Relaxed crystal structures

MgO (P63/mmc), relaxed in r2SCAN:
{"group": "P6_3/mmc", "cell": {"a": 2.964, "c": 29.388}, "sites": [["O", "2a", 0, 0, 0], ["Mg", "4f", "1/3", "2/3", 0.0413], ["O", "4f", "1/3", "2/3", 0.9173], ["Mg", "4e", 0, 0, 0.124], ["O", "4f", "1/3", "2/3", 0.1654], ["Mg", "4f", "1/3", "2/3", 0.7934], ["O", "2b", 0, 0, 0.25]]}

MgO (P63/mmc), relaxed in r2SCAN:
{"group": "P6_3/mmc", "cell": {"a": 2.969, "c": 58.519}, "sites": [["O", "2a", 0, 0, 0], ["Mg", "4f", "1/3", "2/3", 0.0207], ["O", "4f", "1/3", "2/3", 0.9585], ["Mg", "4e", 0, 0, 0.0622], ["O", "4f", "1/3", "2/3", 0.083], ["Mg", "4f", "1/3", "2/3", 0.8962], ["O", "4e", 0, 0, 0.1245], ["Mg", "4f", "1/3", "2/3", 0.1453], ["O", "4f", "1/3", "2/3", 0.834], ["Mg", "4e", 0, 0, 0.1868], ["O", "4f", "1/3", "2/3", 0.2075], ["Mg", "4f", "1/3", "2/3", 0.7718], ["O", "2b", 0, 0, 0.25]]}
